Relaxed surfaces of ZnCo7N2 (Fm-3m)

Miller indices refer to the conventional cell with roughly a = 7.4 Å. A slab's termination, or an adsorbate's site, needn't be the most stable one. Unless it was free, the lattice is the bulk crystal's, which may come from another functional.

A (100) slab (21 Co, 6 N and 3 Zn atoms, net moment 34.4 μB), relaxed in r2SCAN with the first 10 atoms held:
30
Lattice="5.2488 0 0 0 5.2488 0 0 0 23.2987" pbc="T T F"
Co 0 0 10.721
Co 2.624 0 10.721
Co 0 2.624 10.721
Zn 2.624 2.624 10.721
N 2.624 0 12.577
Co 1.312 1.312 12.577
Co 3.937 1.312 12.577
N 0 2.624 12.577
Co 1.312 3.937 12.577
Co 3.937 3.937 12.577
Zn 0 0 6.906
Co 2.624 0 7.014
Co 0 2.624 7.014
Co 2.624 2.624 7.166
N 2.624 0 8.863
Co 1.309 1.309 8.854
Co 3.94 1.309 8.854
N 0 2.624 8.863
Co 1.309 3.94 8.854
Co 3.94 3.94 8.854
Zn 0 0 14.421
Co 2.624 0 14.45
Co 0 2.624 14.45
Co 2.624 2.624 14.489
Co 1.333 1.333 16.162
Co 3.916 1.333 16.162
Co 1.333 3.916 16.162
Co 3.916 3.916 16.162
N 2.624 0 16.37
N 0 2.624 16.37

A (111) slab (42 Co, 12 N and 6 Zn atoms, net moment 68.3 μB), relaxed in r2SCAN with the first 22 atoms held:
60
Lattice="5.2488 0 0 0 9.0912 0 0 0 26.8769" pbc="T T F"
N 0 3.03 11.296
N 2.624 7.576 11.296
Co 0 1.515 12.367
Co 2.624 1.515 12.367
Co 1.312 3.788 12.367
Co 3.937 3.788 12.367
Co 0 6.061 12.367
Co 2.624 6.061 12.367
Co 1.312 8.334 12.367
Co 3.937 8.334 12.367
N 0 0 13.438
N 2.624 4.546 13.438
Co 1.312 0.758 14.51
Co 3.937 0.758 14.51
Zn 0 3.03 14.51
Co 2.624 3.03 14.51
Co 1.312 5.303 14.51
Co 3.937 5.303 14.51
Co 0 7.576 14.51
Zn 2.624 7.576 14.51
N 2.624 1.515 15.581
N 0 6.061 15.581
N 2.624 4.545 7.025
Co 2.624 3.093 8.065
Co 1.369 5.277 8.053
Co 3.88 5.277 8.053
Co 1.217 0.69 8.166
Co 4.031 0.69 8.166
Co 2.624 7.62 8.231
Co 0 7.684 8.156
Co 0 2.965 8.27
N 2.624 1.506 9.063
N 0 6.057 9.081
Co 1.322 2.265 10.209
Co 3.927 2.265 10.209
Co 0 4.549 10.203
Zn 2.624 4.55 10.23
Co 1.31 6.831 10.196
Co 3.939 6.831 10.196
Co 2.624 9.089 10.206
Zn 0 0.002 10.267
Co 1.284 2.239 16.64
Co 3.964 2.239 16.64
Co 0 4.532 16.645
Co 2.624 4.544 16.584
Co 1.308 6.858 16.633
Co 3.941 6.858 16.633
Co 0 9.086 16.564
Co 2.624 9.078 16.625
N 0 3.033 17.771
N 2.624 7.568 17.79
Co 0 1.392 18.686
Co 1.202 8.408 18.669
Co 4.047 8.408 18.669
Co 1.376 3.807 18.772
Co 3.872 3.807 18.772
Co 2.624 5.976 18.766
Zn 0 6.095 18.781
Zn 2.624 1.47 18.856
N 2.624 4.536 19.806

A (210) slab (49 Co, 14 N and 7 Zn atoms, net moment 80.8 μB), relaxed in r2SCAN with the first 24 atoms held:
70
Lattice="7.423 0 0 -3.7115 8.2991 0 0 0 25.6388" pbc="T T F"
Zn 0 1.66 11.16
Co 3.711 1.66 11.16
Co -1.856 5.809 11.16
Co 1.856 5.809 11.16
Co 1.856 3.32 11.989
Co 5.567 3.32 11.989
N -1.856 7.469 11.989
Co 0 7.469 11.989
N 1.856 7.469 11.989
Co 3.711 7.469 11.989
Co 1.856 0.83 12.819
Co 5.567 0.83 12.819
Co 0 4.979 12.819
Zn 3.711 4.979 12.819
Co 0 2.49 13.649
N 1.856 2.49 13.649
Co 3.711 2.49 13.649
N 5.567 2.49 13.649
Co -1.856 6.639 13.649
Co 1.856 6.639 13.649
Co 0 0 14.479
Zn 3.711 0 14.479
Co -1.856 4.15 14.479
Co 1.856 4.15 14.479
Co 1.269 2.669 7.471
Co 6.154 2.669 7.471
Co 0 4.703 7.499
Zn 3.711 3.497 7.799
Co -1.964 7.273 8.1
Co 1.964 7.273 8.1
N 1.834 0.9 8.432
N 5.589 0.9 8.432
Co 3.711 0.885 8.595
Co 0 0.832 8.68
Co -1.939 4.984 8.653
Co 1.939 4.984 8.653
Zn 0 6.581 9.416
Co 1.955 2.411 9.638
Co 5.468 2.411 9.638
Co 3.711 6.597 9.556
Co 1.882 0.014 10.289
Co 5.541 0.014 10.289
N 1.853 4.132 10.342
N 5.57 4.132 10.342
Co 0 4.151 10.323
Co 3.711 4.169 10.409
Co 0 5.802 15.206
Co 3.711 5.79 15.201
Co 1.839 1.636 15.327
Co 5.584 1.636 15.327
N -1.86 5.823 15.325
N 1.86 5.823 15.325
Zn 0 3.321 16.118
Co 3.711 3.279 16.149
Co -1.852 7.495 16.163
Co 1.852 7.495 16.163
Co 0 0.803 16.901
Co 3.711 0.795 16.91
Co -1.84 5.028 17.032
Co 1.84 5.028 17.032
N 1.858 0.828 17.054
N 5.565 0.828 17.054
Co 0 6.578 17.488
Zn 3.711 6.593 17.587
Co 1.904 2.574 17.666
Co 5.519 2.574 17.666
Co 0 4.185 18.514
Co 3.711 4.17 18.477
N 1.849 4.114 18.644
N 5.574 4.114 18.644

A (311) slab (35 Co, 10 N and 5 Zn atoms, net moment 56.9 μB), relaxed in r2SCAN with the first 20 atoms held:
50
Lattice="5.2488 0 0 -2.6244 8.7042 0 0 0 24.651" pbc="T T F"
Co 0 3.956 10.367
Zn 2.624 3.956 10.367
Co -1.312 8.309 10.367
Co 1.312 8.309 10.367
N 2.624 0.791 10.927
Co 1.312 1.978 11.486
Co 3.937 1.978 11.486
Co 0 6.33 11.486
Co 2.624 6.33 11.486
N 0 3.165 12.046
Zn 0 0 12.605
Co 2.624 0 12.605
Co -1.312 4.352 12.605
Co 1.312 4.352 12.605
N 2.624 5.539 13.165
Co 0 2.374 13.724
Co 2.624 2.374 13.724
Co -1.312 6.726 13.724
Co 1.312 6.726 13.724
N 0 7.913 14.284
Co 0 5.681 7.117
Co 1.229 1.086 7.328
Co 4.019 1.086 7.328
Co 2.624 5.55 7.291
N 2.624 2.373 7.4
Co 1.349 3.522 8.114
Co 3.899 3.522 8.114
Zn 0 7.883 8.061
Co 2.624 7.888 8.05
N 0 4.66 8.637
Co 2.624 1.619 9.249
Co 0 1.585 9.298
Co -1.278 5.919 9.3
Co 1.278 5.919 9.3
N 2.624 7.122 9.806
Co 1.31 0.426 14.786
Co 3.938 0.426 14.786
Zn 0 4.723 14.826
Co 2.624 4.665 14.821
N 0 1.664 15.461
Co 2.624 7.059 15.809
Co 1.394 2.769 15.953
Co 3.855 2.769 15.953
Co 0 7.179 16.093
N 2.624 3.995 16.623
Co 0 0.463 16.889
Co -1.326 5.3 16.926
Co 1.326 5.3 16.926
Zn 2.624 0.785 16.992
N 0 6.24 17.643
